Relaxed crystal structures

Tm2SnTe (R-3m), relaxed in r2SCAN+rVV10:
{"group": "R-3m", "cell": {"a": 4.314, "c": 21.274}, "sites": [["Tm", "6c", 0, 0, 0.2556], ["Sn", "3a", 0, 0, 0], ["Te", "3b", 0, 0, 0.5]]}
